Relaxed crystal structures

WO3 (Cmcm), relaxed in r2SCAN+rVV10:
{"group": "Cmcm", "cell": {"a": 5.453, "b": 5.486, "c": 7.422}, "sites": [["W", "4c", 0, 0.0636, 0.25], ["O", "4a", 0, 0, 0], ["O", "8g", 0.2482, 0.2707, 0.25]]}

MoO3 (Cmcm), relaxed in r2SCAN+rVV10:
{"group": "Cmcm", "cell": {"a": 5.547, "b": 5.596, "c": 7.281}, "sites": [["Mo", "4c", 0, 0.0839, 0.25], ["O", "4a", 0, 0, 0], ["O", "8g", 0.243, 0.2769, 0.25]]}

ReO2N (Cmcm), relaxed in r2SCAN+rVV10:
{"group": "Cmcm", "cell": {"a": 7.913, "b": 5.258, "c": 5.994}, "sites": [["Re", "4c", 0, 0.1941, 0.25], ["N", "4a", 0, 0, 0], ["O", "8g", 0.1721, 0.3886, 0.25]]}

NbO2Br (Cmcm), relaxed in r2SCAN:
{"group": "Cmcm", "cell": {"a": 5.478, "b": 5.532, "c": 10.583}, "sites": [["Nb", "4c", 0, 0.0395, 0.25], ["Br", "4a", 0, 0, 0], ["O", "8g", 0.2526, 0.2492, 0.25]]}

CrO3 (Cmcm), relaxed in r2SCAN+rVV10:
{"group": "Cmcm", "cell": {"a": 7.709, "b": 5.183, "c": 5.669}, "sites": [["Cr", "4c", 0, 0.1916, 0.25], ["O", "4a", 0, 0, 0], ["O", "8g", 0.1637, 0.3702, 0.25]]}
